Relaxed structures from a DFT study of the aqueous cleavage of the In-O bond of In(OH)2(H2O)-OZn(OH)(H2O)2 (a cluster model of an oxide of In, Ga, Zn or Sn, such as IGZO or ITO) by HF with H3O⁺; 3 further explicit waters, its parts already together

They can include metastable forms and fragments. Learned potentials proposed many of the starting structures.

The reactants' complex (1 F, 19 H, 1 In, 11 O and 1 Zn atoms, charge +1, singlet), relaxed in B3LYP-D4 in a continuum of water:
33
pbc="F F F"
O 1.723 2.454 -1.24
Zn 0.99 0.908 -2.12
O 2.262 -0.573 -2.648
O 0.22 1.424 -3.964
O -0.413 0.14 -0.981
In -0.27 0.183 1.146
O -0.568 -2.751 -1.163
O -2.268 1.282 1.124
O -1.385 -1.798 1.16
F 1.987 -2.403 -0.964
O 0.816 2.12 1.078
O -2.837 0.812 3.682
O 1.728 -0.835 1.003
O -0.322 0.1 3.234
H 2.691 2.472 -1.266
H 2.178 -1.364 -2.009
H 2.137 -0.919 -3.546
H -0.159 2.319 -4.011
H -0.468 0.832 -4.312
H 0.429 -2.745 -1.131
H -2.901 0.912 0.487
H -1.134 -2.315 0.341
H -1.146 -2.349 1.923
H -1.865 0.559 3.676
H 1.231 2.318 0.131
H -0.626 -0.766 -1.273
H 0.248 2.874 1.302
H -2.678 1.183 2.031
H -2.902 1.594 4.25
H -0.835 -3.575 -1.596
H 1.84 -1.492 0.238
H 0.333 0.711 3.603
H 1.964 -1.311 1.815

The products' complex (1 F, 19 H, 1 In, 11 O and 1 Zn atoms, charge +1, singlet), relaxed in B3LYP-D4 in a continuum of water:
33
pbc="F F F"
O 0.766 1.835 -0.064
Zn 2.045 0.355 0.485
O 2.726 1.069 2.256
O 3.121 -0.011 -1.052
O 0.953 -1.195 1.137
In -0.505 -1.119 -2.31
O 0.465 1.787 3.394
O 0.233 -2.51 -0.972
O -0.925 0.844 -1.714
F -1.026 -1.572 -4.226
O -2.638 -1.728 -1.642
O -1.225 -0.109 2.311
O -2.779 0.353 0.128
O 1.586 -0.693 -2.937
H 0.08 1.49 -0.738
H 1.925 1.387 2.778
H 3.331 1.826 2.187
H 2.236 -0.415 -2.162
H 3.766 -0.716 -0.891
H -0.197 1.138 3.052
H 0.646 -1.755 0.345
H 0.262 2.199 0.681
H -1.114 1.41 -2.479
H -1.849 0.098 1.568
H -3.294 -1.66 -2.355
H 0.132 -0.877 1.594
H -2.915 -1.067 -0.957
H -0.46 -3.149 -0.745
H -1.73 -0.646 2.941
H 0.41 1.729 4.36
H -2.149 0.729 -0.549
H 1.647 0.004 -3.609
H -3.524 0.969 0.185

An intermediate (1 F, 19 H, 1 In, 11 O and 1 Zn atoms, charge +1, singlet), relaxed in B3LYP-D4 in a continuum of water:
33
pbc="F F F"
O -0.464 2.338 -1.351
Zn 0.678 1.587 0.01
O 1.283 2.547 1.664
O 2.347 0.631 -0.645
O -0.324 -0.077 0.472
In -0.654 -1.473 -1.167
O 1.731 0.772 3.554
O -0.715 -3.055 0.495
O -0.726 0.162 -2.734
F -1.296 -2.925 -2.48
O -2.815 -0.964 -0.808
O 1.075 -1.575 2.164
O -2.989 1.673 -0.759
O 1.433 -1.584 -1.5
H -0.202 3.183 -1.743
H 0.662 3.209 2.009
H 1.466 1.901 2.419
H 2.835 1.08 -1.353
H 2.052 -0.292 -1.018
H 1.56 -0.116 3.158
H -0.081 -2.803 1.206
H -0.607 1.079 -2.308
H -0.008 0.068 -3.38
H 1.915 -1.795 1.733
H -3.403 -1.291 -1.508
H -1.152 0.132 0.93
H -2.935 0.039 -0.782
H -0.459 -3.947 0.206
H 0.612 -0.958 1.529
H 2.656 0.75 3.846
H -3.224 2.022 0.114
H 1.816 -2.335 -1.022
H -2.07 2.018 -0.948

An intermediate (1 F, 19 H, 1 In, 11 O and 1 Zn atoms, charge +1, singlet), relaxed in B3LYP-D4 in a continuum of water:
33
pbc="F F F"
O -0.057 2.624 -0.87
Zn 1.007 1.679 0.444
O 1.585 1.925 2.239
O 2.535 0.7 -0.477
O -0.484 0.09 0.388
In -0.521 -1.128 -1.603
O 2.026 -0.523 3.145
O -0.952 -2.843 -0.187
O -0.273 0.811 -2.657
F -0.983 -2.274 -3.244
O -2.697 -0.589 -1.5
O -0.123 -1.757 2.194
O -2.493 1.764 -0.235
O 1.552 -1.394 -1.519
H 0.266 3.499 -1.125
H 0.938 2.409 2.772
H 1.876 0.422 2.827
H 2.197 -0.187 -0.888
H 3.259 0.469 0.126
H 0.726 -1.392 2.584
H -0.586 -2.657 0.713
H -0.159 1.604 -2.005
H 0.511 0.813 -3.23
H -0.419 -0.552 1.164
H -3.117 -0.583 -2.376
H -1.334 0.59 0.478
H -2.81 0.325 -1.124
H -0.562 -3.684 -0.476
H -0.751 -1.827 2.93
H 2.876 -0.791 2.766
H -1.702 2.312 -0.5
H 1.767 -2.192 -1.013
H -3.098 2.337 0.259
